Relaxed surfaces of La2Zn3Al6 (P-62m)

Miller indices refer to the conventional cell with roughly a = 7.8 Å, c = 4.3 Å. A slab's termination, or an adsorbate's site, needn't be the most stable one. Unless it was free, the lattice is the bulk crystal's, which may come from another functional.

A (11-21) slab (18 Al, 6 La and 9 Zn atoms), relaxed in RPBE with the first 11 atoms held:
33
Lattice="8.9697 0 0 -1.4086 8.8584 0 0 0 23.1432" pbc="T T F"
Al 4.117 1.662 10.721
Al 0.995 4.327 10.721
Al 5.441 4.34 10.737
Al 3.432 6.055 10.737
Al 6.168 7.226 11.004
La 7.561 1.853 11.299
La 0.642 7.758 11.299
Zn 7.693 5.116 11.673
Zn 3.844 8.401 11.673
Zn 1.793 2.101 12
Al 3.432 4.021 12.422
Al 3.371 1.858 7.901
Al 1.305 3.621 7.901
Al 8.067 2.078 8.055
Al 0.785 8.293 8.055
Al 4.257 4.987 8.174
La 7.567 5.395 8.41
La 4.14 8.32 8.41
Zn 5.641 2.762 8.649
Zn 1.842 6.004 8.649
Zn 7.291 8.542 8.936
Al 1.355 1.588 9.618
Al 6.117 4.042 13.578
Al 3.031 6.676 13.578
Al 7.488 6.733 13.66
Al 5.474 8.453 13.66
Al 0.676 0.792 13.966
La 4.095 1.315 14.178
La 0.655 4.251 14.178
Zn 7.381 1.957 14.493
Zn 0.773 7.597 14.493
Al 5.3 6.209 15.025
Zn 3.674 4.304 15.094

A (11-21) slab (18 Al, 6 La and 9 Zn atoms), relaxed in RPBE with the first 20 atoms held:
33
Lattice="8.9697 0 0 -1.4086 8.8584 0 0 0 23.1432" pbc="T T F"
Al 3.371 1.858 6.651
Al 1.305 3.621 6.651
Al 8.067 2.078 6.805
Al 0.785 8.293 6.805
Al 4.257 4.987 6.924
La 7.567 5.395 7.16
La 4.14 8.32 7.16
Zn 5.641 2.762 7.399
Zn 1.842 6.004 7.399
Zn 7.291 8.542 7.686
Al 1.355 1.588 8.368
Al 4.117 1.662 9.471
Al 0.995 4.327 9.471
Al 5.441 4.34 9.487
Al 3.432 6.055 9.487
Al 6.168 7.226 9.754
La 7.561 1.853 10.049
La 0.642 7.758 10.049
Zn 7.693 5.116 10.423
Zn 3.844 8.401 10.423
Zn 1.833 2.148 10.837
Al 3.504 4.105 11.341
Al 6.149 4.03 12.351
Al 3.014 6.706 12.351
Al 7.483 6.734 12.409
Al 5.475 8.448 12.409
Al 0.673 0.788 12.734
La 4.104 1.309 12.948
La 0.648 4.259 12.948
Zn 7.388 1.945 13.267
Zn 0.761 7.602 13.267
Al 5.286 6.193 13.769
Zn 3.662 4.291 14.032

A (11-21) slab with H added as an adsorbate (18 Al, 1 H, 6 La and 9 Zn atoms), relaxed in RPBE with the first 17 atoms held:
34
Lattice="8.9697 0 0 -1.4086 8.8584 0 0 0 23.1432" pbc="T T F"
Zn 3.674 4.304 6.799
Al 5.3 6.209 6.868
Zn 7.381 1.957 7.4
Zn 0.773 7.597 7.4
La 4.095 1.315 7.715
La 0.655 4.251 7.715
Al 0.676 0.792 7.927
Al 7.488 6.733 8.233
Al 5.474 8.453 8.233
Al 6.117 4.042 8.315
Al 3.031 6.676 8.315
Al 3.432 4.021 9.471
Zn 1.793 2.101 9.893
Zn 7.693 5.116 10.22
Zn 3.844 8.401 10.22
La 7.561 1.853 10.594
La 0.642 7.758 10.594
Al 6.141 7.194 10.957
Al 4.113 1.653 11.238
Al 0.987 4.322 11.238
Al 5.437 4.298 11.181
Al 3.39 6.044 11.181
Al 1.347 1.578 12.281
Zn 7.288 8.539 12.987
Zn 5.627 2.729 13.282
Zn 1.812 5.985 13.282
La 7.511 5.391 13.499
La 4.145 8.264 13.499
Al 4.139 4.849 13.635
Al 8.037 2.063 13.847
Al 0.775 8.261 13.847
Al 3.353 1.816 14.034
Al 1.267 3.597 14.034
H 5.204 6.097 14.331

A (11-21) slab with H added as an adsorbate (18 Al, 1 H, 6 La and 9 Zn atoms), relaxed in RPBE with the first 20 atoms held:
34
Lattice="8.9697 0 0 -1.4086 8.8584 0 0 0 23.1432" pbc="T T F"
Al 3.371 1.858 6.651
Al 1.305 3.621 6.651
Al 8.067 2.078 6.805
Al 0.785 8.293 6.805
Al 4.257 4.987 6.924
La 7.567 5.395 7.16
La 4.14 8.32 7.16
Zn 5.641 2.762 7.399
Zn 1.842 6.004 7.399
Zn 7.291 8.542 7.686
Al 1.355 1.588 8.368
Al 4.117 1.662 9.471
Al 0.995 4.327 9.471
Al 5.441 4.34 9.487
Al 3.432 6.055 9.487
Al 6.168 7.226 9.754
La 7.561 1.853 10.049
La 0.642 7.758 10.049
Zn 7.693 5.116 10.423
Zn 3.844 8.401 10.423
Zn 1.794 2.101 10.831
Al 3.448 4.039 11.165
Al 6.204 4.106 12.421
Al 7.479 6.717 12.428
Al 3.081 6.772 12.421
Al 5.459 8.441 12.428
Al 0.66 0.774 12.74
La 4.09 1.391 12.945
La 0.732 4.257 12.945
Zn 7.393 1.968 13.255
Zn 0.782 7.61 13.255
Zn 3.899 4.568 13.674
Al 5.467 6.405 14.138
H 2.894 3.39 14.3

A (11-21) slab with H added as an adsorbate (18 Al, 1 H, 6 La and 9 Zn atoms), relaxed in RPBE with the first 20 atoms held:
34
Lattice="8.9697 0 0 -1.4086 8.8584 0 0 0 23.1432" pbc="T T F"
Al 3.371 1.858 6.651
Al 1.305 3.621 6.651
Al 8.067 2.078 6.805
Al 0.785 8.293 6.805
Al 4.257 4.987 6.924
La 7.567 5.395 7.16
La 4.14 8.32 7.16
Zn 5.641 2.762 7.399
Zn 1.842 6.004 7.399
Zn 7.291 8.542 7.686
Al 1.355 1.588 8.368
Al 4.117 1.662 9.471
Al 0.995 4.327 9.471
Al 5.441 4.34 9.487
Al 3.432 6.055 9.487
Al 6.168 7.226 9.754
La 7.561 1.853 10.049
La 0.642 7.758 10.049
Zn 7.693 5.116 10.423
Zn 3.844 8.401 10.423
Zn 1.804 2.114 10.831
Al 3.458 4.052 11.236
Al 6.128 4.146 12.444
Al 3.132 6.703 12.444
Al 7.49 6.748 12.391
Al 5.488 8.457 12.391
Al 0.672 0.788 12.749
La 4.125 1.363 12.966
La 0.698 4.288 12.966
Zn 7.394 1.998 13.236
Zn 0.812 7.616 13.236
Zn 3.73 4.37 13.818
Al 5.418 6.347 14.059
H 5.701 6.679 15.606

A (11-21) slab with OH added as an adsorbate (18 Al, 1 H, 6 La, 1 O and 9 Zn atoms), relaxed in RPBE with the first 17 atoms held:
35
Lattice="8.9697 0 0 -1.4086 8.8584 0 0 0 23.1432" pbc="T T F"
Zn 3.674 4.304 6.799
Al 5.3 6.209 6.868
Zn 7.381 1.957 7.4
Zn 0.773 7.597 7.4
La 4.095 1.315 7.715
La 0.655 4.251 7.715
Al 0.676 0.792 7.927
Al 7.488 6.733 8.233
Al 5.474 8.453 8.233
Al 6.117 4.042 8.315
Al 3.031 6.676 8.315
Al 3.432 4.021 9.471
Zn 1.793 2.101 9.893
Zn 7.693 5.116 10.22
Zn 3.844 8.401 10.22
La 7.561 1.853 10.594
La 0.642 7.758 10.594
Al 6.146 7.201 10.955
Al 4.112 1.643 11.236
Al 0.977 4.32 11.234
Al 5.437 4.306 11.198
Al 3.4 6.046 11.198
Al 1.356 1.587 12.285
Zn 7.299 8.553 12.967
Zn 5.63 2.679 13.235
Zn 1.759 5.984 13.234
La 7.485 5.402 13.513
La 4.155 8.245 13.512
Al 4.032 4.727 13.663
Al 8.035 2.051 13.863
Al 0.763 8.262 13.863
Al 1.254 3.606 14.043
Al 3.359 1.812 14.052
O 5.08 5.958 14.727
H 4.985 5.846 15.687

A (11-21) slab (18 Al, 6 La and 9 Zn atoms), relaxed in RPBE with the first 17 atoms held:
33
Lattice="8.9697 0 0 -1.4086 8.8584 0 0 0 23.1432" pbc="T T F"
Zn 3.674 4.304 6.799
Al 5.3 6.209 6.868
Zn 7.381 1.957 7.4
Zn 0.773 7.597 7.4
La 4.095 1.315 7.715
La 0.655 4.251 7.715
Al 0.676 0.792 7.927
Al 7.488 6.733 8.233
Al 5.474 8.453 8.233
Al 6.117 4.042 8.315
Al 3.031 6.676 8.315
Al 3.432 4.021 9.471
Zn 1.793 2.101 9.893
Zn 7.693 5.116 10.22
Zn 3.844 8.401 10.22
La 7.561 1.853 10.594
La 0.642 7.758 10.594
Al 6.135 7.188 10.991
Al 4.121 1.669 11.232
Al 1.001 4.332 11.232
Al 5.439 4.309 11.2
Al 3.401 6.048 11.2
Al 1.357 1.589 12.287
Zn 7.292 8.542 12.994
Zn 5.642 2.768 13.299
Zn 1.848 6.007 13.3
La 7.58 5.396 13.515
La 4.139 8.334 13.515
Al 4.284 5.02 13.749
Al 8.064 2.072 13.856
Al 0.78 8.29 13.857
Al 3.362 1.855 14.025
Al 1.302 3.611 14.024

A (11-21) slab (24 Al, 8 La and 12 Zn atoms), relaxed in r2SCAN with the first 22 atoms held:
44
Lattice="8.8579 0 0 -1.3918 8.7478 0 0 0 25.9092" pbc="T T F"
Al 4.071 1.63 10.685
Al 0.97 4.276 10.685
Al 5.372 4.286 10.696
Al 3.388 5.979 10.696
Al 6.095 7.142 10.95
La 7.466 1.829 11.251
La 0.633 7.661 11.251
Zn 7.58 5.057 11.627
Zn 3.803 8.281 11.627
Zn 1.778 2.083 11.93
Al 3.388 3.97 12.359
Al 6.095 4.002 13.55
Al 2.995 6.649 13.55
Al 7.397 6.658 13.561
Al 5.413 8.351 13.561
Al 0.654 0.766 13.815
La 4.05 1.285 14.115
La 0.633 4.201 14.115
Zn 7.219 1.905 14.492
Zn 0.747 7.429 14.492
Zn 3.803 4.456 14.795
Al 5.413 6.342 15.224
Al 3.331 1.825 7.909
Al 1.279 3.577 7.909
Al 7.956 2.029 8.044
Al 0.754 8.176 8.044
Al 4.11 4.815 8.183
La 7.446 5.32 8.402
La 4.084 8.19 8.402
Zn 5.565 2.709 8.673
Zn 1.801 5.922 8.673
Zn 7.205 8.442 8.932
Al 1.33 1.559 9.59
Al 6.405 0.24 16.391
Al 1.945 0.263 16.44
Al -0.045 1.962 16.44
Al -0.769 6.363 16.391
Al 2.69 3.152 16.708
La 6.082 3.683 16.998
La 2.681 6.585 16.998
Zn 4.17 1.141 17.218
Zn 0.472 4.298 17.218
Zn 5.693 6.67 17.739
Al 7.267 8.515 17.821

A (11-21) slab (24 Al, 8 La and 12 Zn atoms), relaxed in r2SCAN with the first 18 atoms held:
44
Lattice="8.8579 0 0 -1.3918 8.7478 0 0 0 26.6698" pbc="T T F"
Al 4.071 1.63 11.875
Al 0.97 4.276 11.875
Al 5.372 4.286 11.886
Al 3.388 5.979 11.886
Al 6.095 7.142 12.14
La 7.466 1.829 12.441
La 0.633 7.661 12.441
Zn 7.58 5.057 12.817
Zn 3.803 8.281 12.817
Zn 1.778 2.083 13.12
Al 3.388 3.97 13.55
Al 6.095 4.002 14.74
Al 2.995 6.649 14.74
Al 7.397 6.658 14.751
Al 5.413 8.351 14.751
Al 0.654 0.766 15.005
La 4.05 1.285 15.306
La 0.633 4.201 15.306
Al 6.957 8.152 7.916
Al 7.889 1.866 9.04
Al 0.603 8.084 9.04
Al 3.293 1.73 9.099
Al 1.191 3.524 9.099
Al 3.878 4.544 9.471
La 7.395 5.342 9.475
La 4.114 8.143 9.475
Zn 5.562 2.63 9.866
Zn 1.723 5.906 9.866
Zn 7.212 8.45 10.404
Al 1.32 1.547 10.771
Zn 7.197 1.92 15.674
Zn 0.765 7.409 15.674
Zn 3.831 4.488 16.031
Al 5.464 6.402 16.472
Al 6.38 0.287 17.619
Al -0.719 6.346 17.619
Al 1.807 0.145 17.699
Al -0.141 1.808 17.699
Al 2.71 3.176 17.991
La 6.097 3.725 18.182
La 2.721 6.607 18.182
Zn 4.098 1.107 18.369
Zn 0.449 4.221 18.369
Zn 5.866 6.873 18.992

A (10-10) slab (12 Al, 4 La and 6 Zn atoms), relaxed in r2SCAN:
22
Lattice="4.235 0 0 0 7.7799 0 0 0 27.3442" pbc="T T F"
Al 2.117 2.439 8.197
Zn 2.117 5.25 8.305
Al 0 4.027 8.357
La 0 7.721 8.391
Zn 2.117 1.149 10.458
Al 0 2.482 10.527
Al 2.117 6.527 10.508
Al 0 5.021 11.131
Al 2.117 2.769 12.382
Zn 2.117 5.337 12.722
La 0 0.074 12.756
Zn 2.117 1.448 14.622
La 0 3.964 14.588
Al 2.117 6.659 14.962
Al 0 1.131 16.213
Al 2.117 2.637 16.836
Al 0 6.372 16.817
Zn 2.117 5.039 16.887
Al 0 0.137 18.987
Zn 2.117 1.36 19.04
La 0 3.831 18.953
Al 2.117 6.329 19.148

A (0001) slab (18 Al, 6 La and 9 Zn atoms), relaxed in r2SCAN with the first 11 atoms held:
33
Lattice="7.7799 0 0 -3.8899 6.7376 0 0 0 26.2275" pbc="T T F"
Al 1.506 0 12.055
Al -0.753 1.304 12.055
La 3.89 2.246 12.055
La 0 4.492 12.055
Al 3.137 5.434 12.055
Zn 2.867 0 14.172
Al 5.426 0 14.172
Al 1.177 2.038 14.172
Zn -1.434 2.483 14.172
Zn 2.456 4.254 14.172
Al -2.713 4.699 14.172
Al 1.537 0 7.772
Al -0.769 1.331 7.772
Al 3.121 5.406 7.772
La 3.89 2.246 7.85
La 0 4.492 7.85
Zn 2.902 0 9.942
Al 5.474 0 9.863
Al 1.153 1.997 9.863
Zn -1.451 2.514 9.942
Zn 2.439 4.224 9.942
Al -2.737 4.741 9.863
Al 1.497 0 16.258
Al -0.748 1.296 16.258
Al 3.142 5.442 16.258
La 3.89 2.246 16.38
La 0 4.492 16.38
Al 5.445 0 18.195
Al 1.167 2.022 18.195
Al -2.722 4.715 18.195
Zn 2.845 0 18.377
Zn -1.423 2.464 18.377
Zn 2.467 4.274 18.377

A (10-11) slab (36 Al, 12 La and 18 Zn atoms), relaxed in r2SCAN:
66
Lattice="7.7799 0 0 0 15.916 0 0 0 26.3965" pbc="T T F"
Zn 2.934 1.073 7.981
Al 5.492 1.328 8.142
La 3.906 4.153 8.423
La 0.033 12.187 8.511
Al 6.965 3.37 8.885
Al 3.065 11.317 8.884
Al 5.01 7.481 9.022
Zn 6.375 14.962 9.046
Al 1.11 15.372 8.999
Zn 2.576 6.901 9.187
Al 1.466 2.337 9.643
Al 5.375 10.131 9.554
Zn 6.31 5.514 9.993
Zn 2.457 13.458 10.064
Al 1.132 5.102 10.231
Al 5.063 13.04 10.241
Al 7.071 1.117 10.384
Al 3.094 9.128 10.368
La 3.895 0.319 10.826
La 7.768 8.289 10.782
Al 5.442 3.355 11.342
Zn 6.779 11.308 11.329
Zn 2.882 3.435 11.407
Al 1.573 11.31 11.372
La 0.011 14.333 12.019
La 3.903 6.425 12.053
Al 7.043 5.583 12.435
Al 5.044 9.611 12.42
Al 1.164 1.708 12.486
Al 3.139 13.546 12.497
Zn 6.332 1.27 12.77
Zn 2.454 9.243 12.815
Al 1.515 4.531 13.244
Al 5.405 12.442 13.153
Zn 6.344 7.73 13.582
Zn 2.442 15.703 13.626
Al 7.029 3.427 13.9
Al 5.053 15.265 13.911
Al 1.154 7.362 13.977
Al 3.153 11.39 13.962
La 0.013 10.548 14.344
La 3.9 2.64 14.377
Al 5.463 5.663 15.025
Zn 6.771 13.538 14.989
Zn 2.889 5.664 15.067
Al 1.552 13.618 15.054
La 0.005 0.738 15.571
La 3.878 8.684 15.615
Al 6.984 7.845 16.028
Al 3.181 15.856 16.013
Al 1.173 3.933 16.155
Al 5.022 11.871 16.166
Zn 6.347 3.515 16.333
Zn 2.42 11.459 16.404
Al 1.485 6.842 16.843
Al 5.356 14.636 16.753
Zn 6.466 10.072 17.21
Al 4.999 1.601 17.398
Zn 2.485 2.011 17.35
Al 1.12 9.492 17.374
Al 6.955 5.656 17.512
Al 3.075 13.603 17.511
La 3.923 4.785 17.885
La 0.016 12.82 17.973
Al 1.602 15.645 18.254
Zn 6.824 15.9 18.416

A (20-21) slab (48 Al, 16 La and 24 Zn atoms), relaxed in r2SCAN with the first 34 atoms held:
88
Lattice="11.5007 0 0 -5.2628 14.6427 0 0 0 26.1856" pbc="T T F"
La 6.238 6.376 11.335
La 3.606 13.697 11.335
Al 2.1 1.555 11.477
Al -0.531 8.876 11.477
Al 3.882 3.896 11.775
Zn 3.017 6.304 11.775
Al 1.251 11.218 11.775
Zn 0.385 13.626 11.775
Al 6.747 3.225 12.072
Al 4.116 10.546 12.072
La 0.488 4.309 12.214
La -2.144 11.63 12.214
Zn 8.767 4.675 12.468
Zn 6.136 11.996 12.468
Al 9.389 2.124 12.816
Al 6.758 9.446 12.816
Al 6.747 0.825 13.093
Al 4.116 8.146 13.093
Al 3.882 0.145 13.37
Al 1.251 7.466 13.37
Zn 2.739 2.508 13.718
Zn 0.107 9.829 13.718
La 0.488 0.175 13.972
La -2.144 7.497 13.972
Al 5.219 2.676 14.113
Al 2.588 9.997 14.113
Zn 8.767 0.104 14.411
Al 7.001 5.017 14.411
Zn 6.136 7.425 14.411
Al 4.37 12.339 14.411
Al 9.866 4.346 14.709
Al 7.235 11.667 14.709
La 3.606 5.43 14.85
La 0.975 12.751 14.85
Al 6.617 13.148 7.976
Al 6.543 5.314 8.155
Al 4.072 12.65 8.244
Zn 8.069 0.199 8.553
Zn 5.413 7.435 8.561
La 3.108 5.24 8.703
La 0.478 12.563 8.734
Al 10.618 0.59 8.755
Al 8.069 7.514 8.826
Zn -2.752 12.398 9.092
Al 0.847 2.748 9.174
Al -1.812 9.968 9.181
Zn -0.062 5.157 9.261
Al 3.534 2.177 9.375
Al 0.902 9.527 9.383
La 8.843 3.287 9.506
La 6.23 10.379 9.524
Zn 5.626 3.548 9.764
Zn 2.998 10.884 9.781
Al 6.21 1.013 10.115
Al 3.598 8.355 10.149
Al 1.061 7.103 10.397
Al -1.654 14.351 10.355
Al -1.851 6.351 10.735
Al -4.547 13.689 10.673
Zn -0.393 1.422 11.121
Zn -3.017 8.686 11.117
Zn 0.405 5.778 15.06
Zn -2.26 13.16 15.073
Al 0.981 3.224 15.448
Al -1.602 10.629 15.512
Al 9.765 1.961 15.791
Al 7.247 9.285 15.828
Al 4.417 8.647 16.044
Al 7.001 1.301 16.053
Zn 5.87 3.649 16.423
Zn 3.244 10.966 16.402
La 3.562 1.39 16.682
La 1.07 8.52 16.662
Al 8.361 3.923 16.814
Al 5.722 11.247 16.803
Zn 0.354 1.169 16.941
Al -1.327 5.996 17.006
Al -4.071 13.389 17.018
Zn -2.141 8.479 17.076
Al 1.483 5.138 17.343
Al -1.364 12.814 17.44
La 6.788 6.547 17.477
La 4.068 13.865 17.461
Zn 3.605 6.779 17.625
Zn 0.838 14.137 17.633
Al 1.302 11.655 17.949
Al 4.06 4.424 18.056
Al -0.977 10.41 18.211

A (21-31) slab (30 Al, 10 La and 15 Zn atoms), relaxed in r2SCAN with the first 22 atoms held:
55
Lattice="8.8579 0 0 0.633 11.4833 0 0 0 26.0123" pbc="T T F"
Al 4.071 2.867 11.147
Zn 7.58 6.42 11.204
La 7.466 3.2 11.645
Zn 1.778 3.616 12.24
Al 3.388 5.551 12.185
Al 8.12 11.283 12.211
Al 5.413 10.093 12.255
La 2.025 0.377 12.373
Zn 5.194 1.071 12.583
Al 2.995 8.441 12.669
Al 7.397 8.453 12.678
Al 6.095 5.879 13.329
Zn 0.747 9.432 13.387
La 0.633 6.212 13.828
Al 6.805 1.622 14.438
Al 0.654 2.811 14.393
Zn 3.803 6.628 14.422
Al 5.413 8.563 14.367
La 4.05 3.389 14.555
Zn 7.219 4.083 14.765
Al 5.02 11.453 14.851
Al 9.422 11.465 14.86
Al 9.043 11.251 7.831
Zn 7.703 9.062 7.929
Al 1.12 4.041 7.96
La 7.349 5.779 8.084
Zn 1.518 6.567 8.202
Al 7.865 2.368 8.333
Al 3.277 2.25 8.396
Al 3.645 4.965 8.364
Zn 5.54 3.328 8.959
Al 2.648 11.43 8.972
La 5.499 0.135 9.397
Al 3.381 7.127 9.95
Al 6.112 8.243 9.966
Al 1.327 2.525 10.095
Zn 8.6 0.634 10.191
La 0.693 8.891 10.209
Zn 3.833 9.57 10.335
Al 0.972 5.415 10.491
Al 5.37 5.429 10.522
Zn 2.176 0.976 15.463
Al 8.091 8.928 15.553
La 2.673 9.229 16.047
Al 2.655 5.778 16.647
Al 6.92 0.138 16.736
La 6.063 6.425 16.715
Zn 5.81 9.706 16.68
Al 8.697 4.509 16.776
Zn 0.408 7.012 16.809
Al 6.424 2.919 16.986
Al 1.878 2.978 17.069
Al 0.712 0.528 17.537
Zn 4.165 3.955 17.591
La 4.006 0.783 18.009
